Relaxed point defects in Sr4Zr2TiO8Se2 (Pc)

Each is one defect in a periodic cell, named by the atoms that it adds and removes. Nearby atoms may have rearranged, and its site needn't be the most stable one. Unless it was free, the lattice is the bulk crystal's, which may come from another functional.

Ti in place of one Se atom (O64Se15Sr32Ti9Zr16, charge +3, atomic moments summing to 1.9 μB), relaxed in r2SCAN:
136
Lattice="-2.0763 0 11.5705 -1.0381 -11.7162 5.7852 16.2708 0 -0.0614" pbc="T T T"
O 4.051 -0.228 0.924
Sr 14.124 -1.51 1.157
O 11.849 -2.67 1.82
Sr 1.529 -1.489 1.878
Sr 5.833 -1.328 2.519
Se 6.354 -4.312 2.572
O -0.356 -3.074 2.898
Sr 9.509 -4.338 3.149
Se 8.95 -1.371 3.066
O 3.328 -2.702 3.283
Zr 11.631 -7.328 3.584
Zr 11.648 -1.479 3.573
O 3.462 -5.616 3.785
O 13.686 -1.673 3.809
O 13.661 -7.482 3.91
Sr 13.649 -4.378 4.053
O 1.137 -7.246 4.354
Ti -0.786 -7.341 4.512
Ti -0.786 -1.478 4.535
O 1.139 -1.304 4.511
O 11.331 -9.031 4.747
O 11.339 -3.202 4.707
Sr 1.097 -4.459 4.783
Zr 3.058 -7.317 4.913
Zr 3.131 -1.469 5.016
O 11.46 -0.244 5.249
O 11.415 -6.131 5.277
Sr 5.175 -10.272 5.406
Sr 5.223 -4.409 5.355
Se 5.851 -1.496 5.494
O 15.204 -0.022 5.585
O -0.987 -5.889 5.657
O -0.844 -8.678 5.795
Se 5.853 -7.331 5.786
O -0.915 -2.818 5.797
Se 8.405 -10.305 5.959
Sr 9.082 -7.37 6.03
Se 8.412 -4.466 5.975
Sr 9.023 -1.501 6.059
O 2.954 -3.18 6.196
O 2.815 -8.953 6.259
Zr 11.104 -4.375 6.435
Zr 11.103 -10.258 6.466
O 2.573 -6.005 6.518
O 13.141 -9.974 6.734
O 13.152 -4.244 6.661
O 2.805 -0.267 6.697
Sr 13.103 -7.331 6.866
Sr 13.093 -1.464 6.954
O 0.591 -10.584 7.384
Ti 14.935 -10.266 7.357
Ti 14.915 -4.333 7.366
O 0.568 -4.345 7.514
O 10.662 -8.531 7.642
O 10.852 -2.688 7.63
Sr 0.377 -7.218 7.669
Sr 0.532 -1.381 7.684
Zr 2.494 -10.321 7.903
Zr 2.522 -4.328 7.885
Sr 3.763 -7.348 8.08
O 10.85 -5.622 8.144
O 10.951 -11.453 8.169
Sr 4.763 -1.53 8.271
Se 5.411 -9.903 8.416
Se 5.399 -4.684 8.382
O 14.598 -11.708 8.457
O 14.655 -5.823 8.466
O -1.328 -8.92 8.688
Ti 6.415 -7.191 8.683
O -1.521 -3.011 8.692
Se 7.907 -1.464 8.842
Sr 8.6 -10.193 8.948
Sr 8.663 -4.363 8.976
O 2.039 -8.65 9.116
O 2.458 -2.667 9.084
Zr 10.719 -7.338 9.353
Zr 10.597 -1.456 9.363
O 12.66 -7.587 9.494
O 2.317 -5.711 9.459
O 2.456 -11.482 9.593
O 12.626 -1.615 9.591
Sr 12.614 -10.293 9.845
Sr 12.576 -4.294 9.847
Ti 14.418 -1.45 10.249
Ti -1.849 -7.313 10.329
O 0.086 -1.337 10.342
O 10.212 -8.972 10.514
O 0.041 -7.089 10.476
O 10.348 -3.175 10.518
Sr 0.063 -10.303 10.561
Sr -0.035 -4.399 10.557
Zr 2.091 -1.463 10.818
Zr 2.01 -7.337 10.853
Se 4.919 -7.351 11.003
O 10.352 -6.105 10.99
O 10.413 -0.232 11.053
Sr 4.208 -10.287 11.185
Sr 4.118 -4.434 11.153
O 14.02 -5.881 11.344
Se 4.804 -1.51 11.262
O -1.984 -8.663 11.562
O -1.961 -2.813 11.567
Se 7.396 -10.278 11.725
Se 7.386 -4.499 11.688
Sr 7.954 -1.525 11.842
Sr 8.155 -7.381 11.869
O 1.778 -3.197 11.93
O 1.88 -9.04 11.978
Zr 10.082 -10.26 12.258
Zr 10.083 -4.377 12.265
O 12.121 -10.086 12.425
O 1.974 -6.115 12.472
O 12.113 -4.202 12.498
Sr 12.059 -7.349 12.782
O -0.434 -10.279 13.231
Ti -2.367 -10.237 13.192
O -0.426 -4.633 13.172
Ti -2.36 -4.424 13.208
O 9.857 -8.54 13.433
Sr -0.499 -7.327 13.396
Zr 1.579 -10.28 13.712
Zr 1.568 -4.368 13.683
O 9.879 -11.457 13.934
O 9.913 -5.63 13.924
Sr 3.729 -7.285 14.09
O 13.64 -11.696 14.245
Se 4.27 -10.255 14.186
O 13.578 -5.864 14.251
O -2.562 -8.9 14.45
Se 6.863 -7.277 14.597
Sr 7.449 -10.225 14.741
O 1.424 -8.516 14.865
O 1.233 -11.435 15.389
Sr 11.513 -10.221 15.629
Sr -1.055 -10.306 16.313
O 13.044 -11.714 17.127

Ti in place of one Se atom (O64Se15Sr32Ti9Zr16, charge +5, atomic moments summing to 0.8 μB), relaxed in r2SCAN:
136
Lattice="-2.0763 0 11.5705 -1.0381 -11.7162 5.7852 16.2708 0 -0.0614" pbc="T T T"
O 3.921 -0.215 0.883
Sr 14.232 -1.299 1.153
O 11.603 -2.765 1.825
Sr 1.633 -1.31 1.908
Zr 3.64 -4.305 2.124
Se 6.405 -4.357 2.517
Sr 5.778 -1.41 2.478
O -0.29 -2.958 2.911
Se 8.932 -1.361 3.038
Sr 9.622 -4.28 3.156
O 3.357 -2.656 3.292
Zr 11.632 -1.453 3.547
Zr 11.722 -7.278 3.571
O 13.703 -7.266 3.681
O 3.435 -5.637 3.722
O 13.679 -1.672 3.693
Sr 13.693 -4.302 4.141
Ti -0.788 -7.25 4.519
O 1.102 -7.134 4.533
Ti -0.813 -1.467 4.525
O 11.383 -3.142 4.73
O 1.09 -1.326 4.678
O 11.473 -8.926 4.781
Sr 1.09 -4.405 4.788
Zr 3.102 -7.304 5.045
Zr 3.111 -1.471 5.026
O 11.415 -6.029 5.16
O 11.394 -0.223 5.22
Sr 5.235 -10.284 5.437
Sr 5.273 -4.377 5.37
Se 5.81 -7.349 5.489
Se 5.813 -1.413 5.472
O 15.18 -5.84 5.616
O 15.095 -0.032 5.582
O -1.006 -8.64 5.714
O -0.98 -2.843 5.756
Se 8.444 -10.249 5.916
Se 8.424 -4.416 5.866
Sr 9.003 -1.49 6.041
Sr 8.97 -7.33 6.102
O 2.856 -9.019 6.156
O 2.881 -3.169 6.182
Zr 11.113 -4.359 6.441
Zr 11.128 -10.21 6.504
O 2.952 -0.145 6.637
O 2.815 -6.088 6.672
O 13.134 -4.193 6.712
O 13.158 -10.092 6.752
Sr 13.103 -7.314 6.94
Sr 13.081 -1.515 6.97
O 0.604 -10.302 7.323
Ti -1.29 -10.175 7.425
Ti -1.318 -4.368 7.413
O 0.599 -4.477 7.456
O 10.794 -8.511 7.638
Sr 0.549 -7.224 7.642
Sr 0.518 -1.484 7.635
O 10.779 -2.701 7.652
Zr 2.587 -10.218 7.862
Zr 2.609 -4.359 7.897
O 10.975 -11.477 8.117
O 10.956 -5.62 8.102
Sr 4.649 -7.256 8.269
Sr 4.68 -1.402 8.267
Se 5.282 -10.172 8.431
Se 5.328 -4.329 8.431
O 14.727 -11.619 8.518
O 14.605 -5.8 8.468
O -1.406 -8.817 8.654
O -1.452 -2.997 8.668
Sr 8.445 -4.252 8.804
Se 7.865 -1.317 8.8
Sr 8.443 -10.136 8.928
Se 7.881 -7.164 8.944
O 2.379 -8.55 9.12
O 2.337 -2.684 9.09
Zr 10.623 -7.286 9.317
Zr 10.594 -1.499 9.365
O 2.183 -11.476 9.498
O 2.407 -5.648 9.533
O 12.629 -7.545 9.596
O 12.578 -1.766 9.715
Sr 12.62 -10.214 9.793
Sr 12.662 -4.411 9.757
O 0.095 -1.21 10.246
Ti -1.836 -7.32 10.291
O 0.073 -7.082 10.256
Ti -1.818 -1.475 10.316
Sr -0.027 -10.353 10.56
O 10.208 -8.946 10.579
Sr 0.025 -4.409 10.555
O 9.954 -3.162 10.564
Zr 1.977 -7.295 10.769
Zr 2.071 -1.415 10.787
Sr 3.78 -10.303 11.036
O 10.495 -6.007 11.021
O 10.362 -0.157 10.965
Sr 3.907 -4.36 11.12
Se 4.877 -7.26 11.325
Se 4.842 -1.534 11.26
O 14.088 -5.881 11.351
O 14.105 -0.033 11.369
O -1.883 -8.668 11.545
O -1.836 -2.812 11.58
Se 7.325 -10.229 11.78
Sr 7.981 -1.434 11.797
Sr 8.49 -7.278 11.884
O 1.787 -3.122 11.947
O 1.768 -8.97 11.993
Zr 10.182 -10.258 12.233
Zr 10.268 -4.294 12.248
O 12.147 -10.006 12.384
O 1.825 -6.017 12.387
O 12.156 -3.991 12.51
Sr 12.226 -7.379 12.687
Ti 5.833 -8.745 12.945
Ti 13.896 -10.282 13.14
O -0.407 -4.543 13.2
Ti -2.272 -4.284 13.226
O -0.473 -10.522 13.252
O 9.824 -8.615 13.486
Sr -0.511 -7.185 13.467
Zr 1.462 -10.238 13.7
O 9.529 -5.651 13.672
O 9.954 -11.521 13.909
Sr 3.274 -7.161 14.106
Se 4.315 -10.128 14.165
O 13.643 -5.742 14.249
O 13.474 -11.68 14.258
O -2.491 -8.885 14.413
Se 6.805 -7.282 14.598
O 1.213 -8.53 14.845
Sr 7.881 -10.284 14.884
O 1.459 -11.447 15.352
Sr 11.602 -10.215 15.66
Sr -1.027 -10.247 16.321
